Relaxed structures: R-3m Sb(01-15) on F-43m AlAs(110)

5 cells of Sb(01-15) on 7 of AlAs(110), with [31-4-1] along [1-11]; the film is strained by +4.6% and −3.9% in the plane and −1.2% along its normal. The learned potential PET-MAD placed the film on the substrate, for up to three pairs of terminations. DFT then relaxed up to 6 Å on each side of the interface, with the rest of the substrate held and the rest of the film rigid, and the same atoms of each slab alone.

The interface (Al63As63Sb60), relaxed in r2SCAN+rVV10:
186
Lattice="-8.0146 5.6672 0 -12.0219 -11.3344 0 0 0 43.2" pbc="T T F"
As -14.03 -7.254 7.314
As -10.022 -7.254 7.314
As -14.03 -1.587 7.314
As -10.022 -1.587 7.314
As -6.015 -1.587 7.314
As -2.008 -1.587 7.314
As -6.015 4.08 7.314
Al -16.033 -6.096 7.993
Al -12.025 -6.096 7.993
Al -8.018 -6.096 7.993
Al -12.025 -0.429 7.993
Al -8.018 -0.429 7.993
Al -4.011 -0.429 7.993
Al -8.018 5.238 7.993
Al -14.025 -8.486 9.436
Al -10.018 -8.486 9.436
Al -14.025 -2.819 9.436
Al -10.018 -2.819 9.436
Al -6.01 -2.819 9.436
Al -10.018 2.849 9.436
Al -6.01 2.849 9.436
As -12.023 -9.909 9.549
As -16.03 -4.242 9.549
As -12.023 -4.242 9.549
As -8.015 -4.242 9.549
As -12.023 1.425 9.549
As -8.015 1.426 9.549
As -4.008 1.426 9.549
As -14.025 -7.112 11.512
As -10.017 -7.112 11.512
As -14.025 -1.445 11.512
As -10.017 -1.445 11.512
As -6.01 -1.445 11.512
As -2.003 -1.445 11.512
As -6.01 4.222 11.512
Al -16.028 -5.682 11.552
Al -12.02 -5.682 11.552
Al -8.013 -5.682 11.552
Al -12.02 -0.015 11.552
Al -8.013 -0.015 11.552
Al -4.006 -0.015 11.552
Al -8.013 5.652 11.552
As -12.022 -9.918 13.535
Al -14.026 -8.501 13.535
Al -10.018 -8.501 13.535
As -16.029 -4.25 13.535
As -12.022 -4.25 13.535
As -8.015 -4.25 13.535
Al -14.026 -2.834 13.535
Al -10.018 -2.834 13.535
Al -6.011 -2.834 13.535
As -12.022 1.417 13.535
As -8.015 1.417 13.535
As -4.007 1.417 13.535
Al -10.018 2.834 13.535
Al -6.011 2.834 13.535
As -14.026 -7.084 15.538
As -10.018 -7.084 15.538
Al -16.029 -5.667 15.538
Al -12.022 -5.667 15.538
Al -8.015 -5.667 15.538
As -14.026 -1.417 15.538
As -10.018 -1.417 15.538
As -6.011 -1.417 15.538
As -2.004 -1.417 15.538
Al -12.022 0 15.538
Al -8.015 0 15.538
Al -4.007 0 15.538
Al 0 0 15.538
As -6.011 4.25 15.538
As -12.022 -9.918 17.542
Al -14.026 -8.501 17.542
Al -10.018 -8.501 17.542
As -16.029 -4.25 17.542
As -12.022 -4.25 17.542
As -8.015 -4.25 17.542
Al -14.026 -2.834 17.542
Al -10.018 -2.834 17.542
Al -6.011 -2.834 17.542
As -12.022 1.417 17.542
As -8.015 1.417 17.542
As -4.007 1.417 17.542
Al -10.018 2.834 17.542
Al -6.011 2.834 17.542
As -18.004 -7.043 19.483
Al -20.006 -5.65 19.535
As -6.029 -1.43 19.534
As -1.989 -1.399 19.508
Al -8.066 -0.063 19.469
Al -12.062 -0.029 19.522
Al -4.01 -0.029 19.493
As -14.009 -7.074 19.552
As -10.005 -7.091 19.584
Al -8.019 -5.67 19.557
Al -15.993 -5.622 19.588
Al -12.009 -5.649 19.581
As -14.05 -1.465 19.612
As -10.066 -1.468 19.573
As -8.047 1.457 21.384
As -3.986 1.48 21.41
Al -6.021 2.829 21.419
As -11.94 -9.864 21.489
As -12.05 1.465 21.504
Al -10.033 2.853 21.493
Al -13.961 -8.49 21.572
As -8.05 -4.248 21.593
Al -10.065 -2.842 21.641
Al -6.061 -2.828 21.55
Al -9.96 -8.44 21.676
As -16.022 -4.297 21.691
As -12.058 -4.277 21.66
Al -14.051 -2.815 21.727
Al -8.073 -0.276 22.998
Al -4.005 -0.206 23.09
Al -12.095 -0.266 23.174
Al -16.043 -6.178 23.34
Al -12.09 -6.01 23.442
Al -19.827 -5.728 23.361
As -1.923 -1.341 23.417
Al -8.09 -5.82 23.484
As -6.088 3.883 23.532
As -6.036 -1.41 23.565
As -10.044 -1.44 23.7
As -14.024 -7.459 23.751
As -10.02 -7.251 23.84
As -14.054 -1.473 23.84
Sb -12.608 -4.849 25.943
Sb -8.503 -4.096 25.873
Sb -4.481 -3.097 25.932
Sb -11.423 -10.569 26.009
Sb -16.702 -5.836 26.005
Sb -8.655 3.799 25.987
Sb -3.149 -0.633 26.539
Sb -10.915 -2.686 26.592
Sb -6.944 -1.814 26.559
Sb -15.105 -3.581 26.666
Sb -13.812 -8.721 27.512
Sb -9.777 -7.691 27.564
Sb -13.652 -0.789 27.683
Sb -5.86 1.626 27.659
Sb -9.68 0.455 27.778
Sb -12.267 -6.459 28.337
Sb -16.283 -7.458 28.447
Sb -8.221 -5.408 28.412
Sb -12.199 1.517 28.596
Sb -8.266 2.768 28.734
Sb -14.844 -4.477 29.423
Sb -10.803 -3.431 29.441
Sb -2.905 -1.083 29.394
Sb -6.827 -2.31 29.454
Sb -18.876 -5.725 29.558
Sb -13.374 -10.078 30.078
Sb -5.414 0.13 30.1
Sb -17.406 -3.349 30.156
Sb -13.3 -2.179 30.191
Sb -9.321 -1.086 30.194
Sb -15.978 -8.464 31.651
Sb -11.971 -7.331 31.651
Sb -7.964 -6.197 31.651
Sb -11.971 0.603 31.651
Sb -7.964 1.737 31.651
Sb -14.475 -6.114 32.415
Sb -10.468 -4.981 32.415
Sb -6.46 -3.847 32.415
Sb -10.468 2.953 32.415
Sb -6.46 4.087 32.415
Sb -17.127 -4.264 33.451
Sb -13.12 -3.131 33.451
Sb -9.112 -1.998 33.451
Sb -5.105 -0.864 33.451
Sb -1.098 0.269 33.451
Sb -11.61 -8.732 34.199
Sb -15.617 -1.931 34.199
Sb -11.61 -0.798 34.199
Sb -7.603 0.336 34.199
Sb -3.595 1.469 34.199
Sb -14.294 -6.758 35.255
Sb -10.286 -5.625 35.255
Sb -6.279 -4.492 35.255
Sb -10.286 2.309 35.255
Sb -6.279 3.442 35.255
Sb -16.792 -5.573 35.994
Sb -12.785 -4.44 35.994
Sb -8.778 -3.307 35.994
Sb -4.77 -2.173 35.994
Sb -8.778 4.628 35.994

The strained slab of R-3m Sb(01-15) alone (Sb60), relaxed in r2SCAN+rVV10:
60
Lattice="-8.0146 5.6672 0 -12.0219 -11.3344 0 0 0 24" pbc="T T F"
Sb -16.594 -6.27 6.944
Sb -12.588 -5.136 6.945
Sb -8.58 -4.003 6.945
Sb -4.572 -2.869 6.945
Sb -8.579 3.932 6.945
Sb -19.104 -5.066 7.612
Sb -15.097 -3.933 7.612
Sb -11.09 -2.8 7.613
Sb -7.082 -1.666 7.613
Sb -3.074 -0.532 7.613
Sb -13.773 -8.675 8.724
Sb -9.766 -7.542 8.724
Sb -13.774 -0.742 8.724
Sb -9.766 0.391 8.724
Sb -5.758 1.525 8.724
Sb -16.268 -7.52 9.531
Sb -12.26 -6.387 9.531
Sb -8.253 -5.254 9.531
Sb -12.261 1.547 9.531
Sb -8.253 2.68 9.531
Sb -18.899 -5.634 10.465
Sb -14.892 -4.501 10.465
Sb -10.884 -3.367 10.465
Sb -6.877 -2.234 10.466
Sb -2.87 -1.101 10.465
Sb -13.393 -10.09 11.206
Sb -17.4 -3.29 11.206
Sb -13.393 -2.156 11.206
Sb -9.386 -1.022 11.206
Sb -5.378 0.111 11.206
Sb -16.04 -8.431 12.712
Sb -12.033 -7.298 12.712
Sb -8.026 -6.165 12.712
Sb -12.033 0.636 12.712
Sb -8.026 1.769 12.712
Sb -14.537 -6.081 13.476
Sb -10.53 -4.948 13.476
Sb -6.522 -3.815 13.476
Sb -10.53 2.986 13.476
Sb -6.522 4.12 13.476
Sb -17.189 -4.232 14.512
Sb -13.182 -3.098 14.512
Sb -9.174 -1.965 14.512
Sb -5.167 -0.831 14.512
Sb -1.16 0.302 14.512
Sb -11.672 -8.699 15.259
Sb -15.679 -1.899 15.259
Sb -11.672 -0.765 15.259
Sb -7.665 0.368 15.259
Sb -3.657 1.502 15.259
Sb -14.356 -6.726 16.315
Sb -10.348 -5.592 16.315
Sb -6.341 -4.459 16.315
Sb -10.348 2.342 16.315
Sb -6.341 3.475 16.315
Sb -16.854 -5.541 17.054
Sb -12.847 -4.407 17.054
Sb -8.84 -3.274 17.054
Sb -4.832 -2.14 17.054
Sb -8.84 4.66 17.054
